Relaxed surfaces of HoPdAl (Pnma)

Miller indices refer to the conventional cell with roughly a = 6.9 Å, b = 4.4 Å, c = 7.7 Å. A slab's termination, or an adsorbate's site, needn't be the most stable one. Unless it was free, the lattice is the bulk crystal's, which may come from another functional.

A (101) slab (8 Al, 8 Ho and 8 Pd atoms), relaxed in RPBE:
24
Lattice="4.4667 0 0 0 10.4897 0 0 0 24.1906" pbc="T T F"
Ho 3.35 9.944 7.796
Pd 1.117 7.801 7.899
Ho 1.117 4.904 8.044
Al 3.35 2.625 8.408
Pd 1.117 1.227 8.8
Al 3.35 7.09 8.955
Al 1.117 9.313 9.947
Pd 3.35 4.673 10.006
Al 1.117 3.206 10.605
Ho 3.35 0.936 10.983
Pd 3.35 8.542 11.207
Ho 1.117 6.453 11.29
Ho 3.35 4.037 12.901
Pd 1.117 1.948 12.984
Ho 1.117 9.553 13.208
Al 3.35 7.284 13.585
Al 3.35 1.177 14.244
Pd 1.117 5.816 14.184
Al 1.117 3.399 15.236
Pd 3.35 9.263 15.391
Al 1.117 7.864 15.782
Ho 3.35 5.586 16.146
Pd 3.35 2.689 16.291
Ho 1.117 0.546 16.394

A (101) slab with O added as an adsorbate (16 Al, 16 Ho, 1 O and 16 Pd atoms), relaxed in RPBE with the first 28 atoms held:
49
Lattice="8.9333 0 0 0 10.4897 0 0 0 24.1906" pbc="T T F"
Ho 3.35 9.944 6.546
Ho 7.817 9.944 6.546
Pd 1.117 7.801 6.649
Pd 5.583 7.801 6.649
Ho 1.117 4.904 6.794
Ho 5.583 4.904 6.794
Al 3.35 2.625 7.158
Al 7.817 2.625 7.158
Pd 1.117 1.227 7.55
Pd 5.583 1.227 7.55
Al 3.35 7.09 7.705
Al 7.817 7.09 7.705
Al 1.117 9.313 8.697
Al 5.583 9.313 8.697
Pd 3.35 4.673 8.756
Pd 7.817 4.673 8.756
Al 1.117 3.206 9.355
Al 5.583 3.206 9.355
Ho 3.35 0.936 9.733
Ho 7.817 0.936 9.733
Ho 1.117 6.453 10.04
Ho 5.583 6.453 10.04
Pd 3.35 8.542 9.957
Pd 7.817 8.542 9.957
Pd 1.117 1.948 11.734
Pd 5.583 1.948 11.734
Ho 3.35 4.037 11.651
Ho 7.817 4.037 11.651
Ho 5.583 9.558 11.939
Ho 1.117 9.492 11.995
Al 3.392 7.272 12.355
Al 7.775 7.272 12.355
Pd 1.117 5.895 12.764
Pd 5.583 5.828 12.929
Al 3.344 1.153 12.959
Al 7.822 1.153 12.959
Al 1.117 3.434 13.874
Al 5.583 3.514 14.021
Pd 3.348 9.252 14.166
Pd 7.818 9.252 14.166
Al 5.583 7.83 14.514
Al 1.117 8.038 14.671
Pd 3.339 2.739 14.966
Pd 7.828 2.74 14.966
Ho 3.083 5.687 15.021
Ho 8.085 5.687 15.021
Ho 5.583 0.586 15.092
Ho 1.117 0.679 15.125
O 1.117 6.498 15.674

A (101) slab with CO added as an adsorbate (16 Al, 1 C, 16 Ho, 1 O and 16 Pd atoms), relaxed in RPBE with the first 28 atoms held:
50
Lattice="8.9333 0 0 0 10.4897 0 0 0 24.1906" pbc="T T F"
Ho 3.35 9.944 6.546
Ho 7.817 9.944 6.546
Pd 1.117 7.801 6.649
Pd 5.583 7.801 6.649
Ho 1.117 4.904 6.794
Ho 5.583 4.904 6.794
Al 3.35 2.625 7.158
Al 7.817 2.625 7.158
Pd 1.117 1.227 7.55
Pd 5.583 1.227 7.55
Al 3.35 7.09 7.705
Al 7.817 7.09 7.705
Al 1.117 9.313 8.697
Al 5.583 9.313 8.697
Pd 3.35 4.673 8.756
Pd 7.817 4.673 8.756
Al 1.117 3.206 9.355
Al 5.583 3.206 9.355
Ho 3.35 0.936 9.733
Ho 7.817 0.936 9.733
Ho 1.117 6.453 10.04
Ho 5.583 6.453 10.04
Pd 3.35 8.542 9.957
Pd 7.817 8.542 9.957
Pd 1.117 1.948 11.734
Pd 5.583 1.948 11.734
Ho 3.35 4.037 11.651
Ho 7.817 4.037 11.651
Ho 1.105 9.565 11.973
Ho 5.595 9.563 11.971
Al 3.344 7.263 12.291
Al 7.814 7.277 12.324
Pd 1.106 5.84 12.917
Pd 5.582 5.83 12.904
Al 3.363 1.168 13.001
Al 7.809 1.171 13.021
Al 1.106 3.446 13.98
Al 5.546 3.409 13.954
Pd 3.334 9.183 14.058
Pd 7.798 9.24 14.138
Al 1.074 7.876 14.526
Al 5.593 7.871 14.513
Ho 3.338 5.637 14.886
Ho 7.783 5.591 14.891
Pd 3.318 2.711 15.041
Pd 7.788 2.712 15.003
Ho 1.164 0.603 15.217
Ho 5.537 0.575 15.278
C 3.163 1.075 16.47
O 4.179 0.799 17.141

A (101) slab with CO added as an adsorbate (16 Al, 1 C, 16 Ho, 1 O and 16 Pd atoms), relaxed in RPBE with the first 28 atoms held:
50
Lattice="8.9333 0 0 0 10.4897 0 0 0 24.1906" pbc="T T F"
Ho 3.35 9.944 6.546
Ho 7.817 9.944 6.546
Pd 1.117 7.801 6.649
Pd 5.583 7.801 6.649
Ho 1.117 4.904 6.794
Ho 5.583 4.904 6.794
Al 3.35 2.625 7.158
Al 7.817 2.625 7.158
Pd 1.117 1.227 7.55
Pd 5.583 1.227 7.55
Al 3.35 7.09 7.705
Al 7.817 7.09 7.705
Al 1.117 9.313 8.697
Al 5.583 9.313 8.697
Pd 3.35 4.673 8.756
Pd 7.817 4.673 8.756
Al 1.117 3.206 9.355
Al 5.583 3.206 9.355
Ho 3.35 0.936 9.733
Ho 7.817 0.936 9.733
Ho 1.117 6.453 10.04
Ho 5.583 6.453 10.04
Pd 3.35 8.542 9.957
Pd 7.817 8.542 9.957
Pd 1.117 1.948 11.734
Pd 5.583 1.948 11.734
Ho 3.35 4.037 11.651
Ho 7.817 4.037 11.651
Ho 5.584 9.551 11.933
Ho 1.119 9.54 11.95
Al 3.356 7.261 12.359
Al 7.812 7.274 12.351
Pd 1.1 5.844 12.854
Pd 5.585 5.829 12.909
Al 7.811 1.143 12.965
Al 3.345 1.157 12.96
Al 1.101 3.457 13.961
Al 5.565 3.471 13.993
Pd 3.306 9.262 14.12
Pd 7.768 9.239 14.152
Al 1.059 7.897 14.51
Al 5.533 7.853 14.488
Pd 3.334 2.687 14.973
Pd 7.797 2.697 14.966
Ho 1.095 0.599 15.119
Ho 5.559 0.569 15.113
Ho 3.2 5.668 15.088
Ho 7.913 5.707 15.069
C 0.933 6.401 16.143
O 1.961 6.215 16.881

A (101) slab with CO added as an adsorbate (16 Al, 1 C, 16 Ho, 1 O and 16 Pd atoms), relaxed in RPBE with the first 28 atoms held:
50
Lattice="8.9333 0 0 0 10.4897 0 0 0 24.1906" pbc="T T F"
Ho 3.35 9.944 6.546
Ho 7.817 9.944 6.546
Pd 1.117 7.801 6.649
Pd 5.583 7.801 6.649
Ho 1.117 4.904 6.794
Ho 5.583 4.904 6.794
Al 3.35 2.625 7.158
Al 7.817 2.625 7.158
Pd 1.117 1.227 7.55
Pd 5.583 1.227 7.55
Al 3.35 7.09 7.705
Al 7.817 7.09 7.705
Al 1.117 9.313 8.697
Al 5.583 9.313 8.697
Pd 3.35 4.673 8.756
Pd 7.817 4.673 8.756
Al 1.117 3.206 9.355
Al 5.583 3.206 9.355
Ho 3.35 0.936 9.733
Ho 7.817 0.936 9.733
Ho 1.117 6.453 10.04
Ho 5.583 6.453 10.04
Pd 3.35 8.542 9.957
Pd 7.817 8.542 9.957
Pd 1.117 1.948 11.734
Pd 5.583 1.948 11.734
Ho 3.35 4.037 11.651
Ho 7.817 4.037 11.651
Ho 1.137 9.569 11.962
Ho 5.563 9.569 11.962
Al 3.35 7.28 12.336
Al 7.817 7.287 12.338
Pd 1.125 5.822 12.928
Pd 5.575 5.822 12.928
Al 7.817 1.153 12.965
Al 3.35 1.248 13.075
Al 1.173 3.402 13.952
Al 5.527 3.402 13.952
Pd 3.35 9.25 14.138
Pd 7.817 9.276 14.128
Al 1.097 7.868 14.537
Al 5.603 7.868 14.537
Pd 7.817 2.689 14.948
Ho 3.35 5.611 14.923
Ho 7.817 5.565 14.885
Ho 1.119 0.569 15.156
Ho 5.581 0.569 15.156
Pd 3.35 2.678 15.314
C 3.35 2.829 17.245
O 3.35 2.922 18.411
